Relaxed structures: Ta7Se12

In Ta7Se12, one Se atom in 24 (site 2 of 4) was replaced by P or Br. All runs used one cell of 38 atoms, in which the atoms and the lattice relaxed.

Ta7Se12 (C2/m), relaxed in rVV10:
{"group": "C2/m", "cell": {"a": 6.045, "b": 10.47, "c": 13.282, "beta": 98.72}, "sites": [["Se", "4i", 0.2005, 0.5, 0.1204], ["Se", "4i", 0.2055, 0, 0.6192], ["Se", "8j", 0.2068, 0.3337, 0.6193], ["Se", "8j", 0.21, 0.1699, 0.1204], ["Ta", "2a", 0, 0, 0], ["Ta", "4i", 0.0839, 0, 0.2513], ["Ta", "8j", 0.0842, 0.3334, 0.2526]]}

Ta7Se12 (C2/m), relaxed in HSE06+D3(BJ):
{"group": "C2/m", "cell": {"a": 5.854, "b": 10.14, "c": 12.757, "beta": 98.84}, "sites": [["Se", "4i", 0.1963, 0.5, 0.1194], ["Se", "4i", 0.2035, 0, 0.6146], ["Se", "8j", 0.2052, 0.3341, 0.6146], ["Se", "8j", 0.2115, 0.1716, 0.1195], ["Ta", "2a", 0, 0, 0], ["Ta", "4i", 0.0839, 0, 0.2525], ["Ta", "8j", 0.085, 0.3332, 0.2545]]}

P substituting for Se (site 2 of 4) in Ta7Se12 (C2/m), 1 in 24, relaxed in r2SCAN+D3(BJ):
38
Lattice="-5.954 0 -0.016 -2.977 5.1552 -0.008 -2.0432 0 -25.7949" pbc="T T T"
Ta -2.046 0 -25.788
Se -4.068 0 -24.237
Se -6.995 1.747 -24.245
Se -4.018 3.408 -24.237
Ta -2.055 0 -22.542
Ta -5.032 1.718 -22.54
Ta -8.009 3.437 -22.548
Se -4.041 0 -20.885
Se -7.022 1.716 -20.894
Se -4.045 3.439 -20.886
Se -2.068 0 -17.785
Se -5.038 1.721 -17.756
Se -8.015 3.434 -17.764
Ta -4.036 0 -16.098
Ta -7.038 1.685 -16.114
Ta -4.061 3.47 -16.106
P -2.037 0 -14.511
Se -5.071 1.747 -14.427
Se -8.048 3.408 -14.435
Ta -3.869 0 -13.003
Se -5.969 0 -11.383
Se -2.937 1.754 -11.388
Se -5.914 3.401 -11.396
Ta -3.954 0 -9.704
Ta -6.927 1.717 -9.696
Ta -3.95 3.439 -9.688
Se -5.944 3.441 -8.05
Se -5.935 0 -8.044
Se -2.967 1.714 -8.042
Se -3.962 0 -4.911
Se -6.935 1.716 -4.919
Se -3.958 3.439 -4.911
Ta -5.949 0 -3.253
Ta -2.972 1.718 -3.256
Ta -5.949 3.437 -3.264
Se -3.935 0 -1.559
Se -6.962 1.747 -1.567
Se -3.985 3.408 -1.559

P substituting for Se (site 2 of 4) in Ta7Se12 (C2/m), 1 in 24, relaxed in rVV10:
38
Lattice="-6.0458 0 -0.0183 -3.0229 5.2341 -0.0092 -2.0836 0 -26.1475" pbc="T T T"
Ta -2.087 0 -26.141
Se -4.145 0 -24.567
Se -7.11 1.778 -24.575
Se -4.087 3.456 -24.566
Ta -2.096 0 -22.841
Ta -5.119 1.745 -22.832
Ta -8.142 3.489 -22.841
Se -7.142 1.74 -21.157
Se -4.111 0 -21.147
Se -4.119 3.494 -21.148
Se -2.112 0 -18.051
Se -5.123 1.748 -18.019
Se -8.146 3.486 -18.028
Ta -4.109 0 -16.326
Ta -7.155 1.705 -16.347
Ta -4.132 3.529 -16.338
P -2.077 0 -14.717
Se -5.159 1.778 -14.623
Se -8.182 3.456 -14.632
Ta -3.925 0 -13.186
Se -6.003 3.45 -11.553
Se -6.066 0 -11.539
Se -2.98 1.784 -11.544
Ta -4.016 0 -9.83
Ta -7.034 1.743 -9.815
Ta -4.011 3.491 -9.806
Se -6.025 0 -8.133
Se -3.015 1.738 -8.13
Se -6.038 3.496 -8.14
Se -4.024 0 -5.005
Se -7.04 1.74 -5.014
Se -4.017 3.494 -5.005
Ta -6.039 0 -3.312
Ta -3.016 1.745 -3.319
Ta -6.039 3.489 -3.328
Se -3.991 0 -1.586
Se -7.072 1.778 -1.596
Se -4.049 3.456 -1.586

P substituting for Se (site 2 of 4) in Ta7Se12 (C2/m), 1 in 24, relaxed in HSE06+D3(BJ):
38
Lattice="-5.8567 0 -0.0156 -2.9283 5.0709 -0.0078 -2.0098 0 -25.1021" pbc="T T T"
Ta -2.013 0 -25.096
Se -4.028 0 -23.595
Se -6.867 1.742 -23.603
Se -3.939 3.329 -23.595
Ta -2.021 0 -21.912
Ta -4.949 1.691 -21.892
Ta -7.878 3.38 -21.9
Se -3.969 0 -20.238
Se -6.91 1.683 -20.247
Se -3.982 3.388 -20.239
Se -2.039 0 -17.388
Se -4.953 1.687 -17.367
Se -7.882 3.384 -17.375
Ta -3.974 0 -15.693
Ta -6.921 1.663 -15.726
Ta -3.992 3.408 -15.718
P -1.971 0 -14.111
Se -5.003 1.739 -14.033
Se -7.931 3.332 -14.041
Ta -3.809 0 -12.647
Se -5.896 0 -11.088
Se -2.876 1.75 -11.088
Se -5.804 3.321 -11.096
Ta -3.888 0 -9.416
Ta -6.815 1.688 -9.392
Ta -3.886 3.383 -9.384
Se -5.831 0 -7.744
Se -2.922 1.68 -7.74
Se -5.85 3.391 -7.748
Se -3.903 0 -4.866
Se -6.819 1.684 -4.873
Se -3.891 3.387 -4.866
Ta -5.852 0 -3.192
Ta -2.923 1.69 -3.211
Ta -5.851 3.38 -3.219
Se -3.845 0 -1.509
Se -6.862 1.742 -1.517
Se -3.934 3.329 -1.509

Br substituting for Se (site 2 of 4) in Ta7Se12 (C2/m), 1 in 24, relaxed in r2SCAN+D3(BJ):
38
Lattice="-5.9452 0 0.0104 -2.9726 5.1463 0.0052 -1.9262 0 -25.9973" pbc="T T T"
Se -3.939 0 -24.441
Se -6.86 1.745 -24.436
Se -3.887 3.401 -24.441
Ta -1.92 0 -22.755
Ta -4.892 1.715 -22.738
Ta -7.865 3.431 -22.733
Se -3.896 0 -21.086
Se -6.872 1.713 -21.08
Se -3.9 3.434 -21.086
Se -4.875 1.711 -17.967
Se -7.847 3.435 -17.962
Se -1.909 0 -17.914
Ta -3.914 0 -16.292
Ta -6.836 1.748 -16.301
Ta -3.863 3.398 -16.306
Se -4.884 1.75 -14.582
Se -7.857 3.396 -14.576
Br -1.859 0 -14.514
Ta -4.029 0 -12.926
Se -5.992 0 -11.401
Se -2.978 1.73 -11.404
Se -5.951 3.416 -11.399
Ta -3.982 0 -9.7
Ta -6.954 1.716 -9.695
Ta -3.981 3.431 -9.701
Se -5.963 0 -8.037
Se -2.985 1.715 -8.043
Se -5.958 3.431 -8.038
Se -3.975 0 -4.911
Se -6.944 1.714 -4.905
Se -3.971 3.433 -4.91
Ta -2.979 1.715 -3.259
Ta -5.951 3.431 -3.253
Ta -5.951 0 -3.243
Se -3.933 0 -1.555
Se -3.983 3.402 -1.555
Se -6.956 1.744 -1.549
Ta 0 0 -0.003

Br substituting for Se (site 2 of 4) in Ta7Se12 (C2/m), 1 in 24, relaxed in rVV10:
38
Lattice="-6.0387 0 0.0116 -3.0193 5.2267 0.0058 -1.9519 0 -26.3556" pbc="T T T"
Se -4.001 0 -24.775
Se -6.961 1.777 -24.769
Se -3.941 3.45 -24.775
Ta -1.945 0 -23.06
Ta -4.964 1.742 -23.036
Ta -7.984 3.484 -23.03
Se -3.949 0 -21.354
Se -3.957 3.489 -21.353
Se -6.977 1.737 -21.348
Se -1.936 0 -18.182
Se -4.945 1.736 -18.239
Se -7.964 3.49 -18.233
Ta -3.972 0 -16.526
Ta -6.935 1.777 -16.541
Ta -3.916 3.45 -16.547
Se -4.956 1.783 -14.785
Se -7.976 3.444 -14.78
Br -1.876 0 -14.713
Ta -4.095 0 -13.101
Se -6.094 0 -11.553
Se -3.023 1.762 -11.557
Se -6.042 3.464 -11.551
Ta -4.046 0 -9.825
Ta -7.064 1.742 -9.811
Ta -4.044 3.484 -9.817
Se -6.054 0 -8.123
Se -3.034 1.74 -8.129
Se -6.053 3.487 -8.123
Se -4.042 0 -5.001
Se -7.053 1.738 -4.994
Se -4.033 3.489 -5
Ta -6.046 0 -3.296
Ta -3.026 1.742 -3.319
Ta -6.046 3.485 -3.313
Se -3.991 0 -1.579
Se -7.068 1.776 -1.573
Se -4.049 3.451 -1.579
Ta 0 0 -0.004

Br substituting for Se (site 2 of 4) in Ta7Se12 (C2/m), 1 in 24, relaxed in HSE06+D3(BJ):
38
Lattice="-5.8417 0 0.0087 -2.9209 5.0613 0.0044 -1.8991 0 -25.3335" pbc="T T T"
Se -3.904 0 -23.823
Se -6.735 1.739 -23.819
Se -3.814 3.323 -23.823
Ta -1.894 0 -22.146
Ta -4.814 1.687 -22.114
Ta -7.735 3.374 -22.109
Se -3.83 0 -20.461
Se -6.764 1.679 -20.456
Se -3.843 3.382 -20.461
Se -1.889 0 -17.558
Se -4.794 1.68 -17.599
Se -7.715 3.381 -17.594
Ta -3.851 0 -15.912
Ta -6.727 1.713 -15.935
Ta -3.806 3.348 -15.939
Br -1.822 0 -14.16
Se -4.817 1.744 -14.21
Se -7.738 3.317 -14.206
Ta -3.954 0 -12.606
Se -5.9 0 -11.108
Se -2.914 1.722 -11.117
Se -5.835 3.339 -11.113
Ta -3.906 0 -9.419
Ta -6.835 1.689 -9.401
Ta -3.914 3.372 -9.406
Se -5.853 0 -7.746
Se -2.936 1.684 -7.746
Se -5.857 3.377 -7.742
Se -3.911 0 -4.869
Se -6.819 1.68 -4.864
Se -3.898 3.381 -4.868
Ta -5.847 0 -3.185
Ta -2.926 1.687 -3.216
Ta -5.847 3.374 -3.212
Se -3.838 0 -1.507
Se -6.848 1.738 -1.502
Se -3.927 3.323 -1.506
Ta 0 0 -0.001
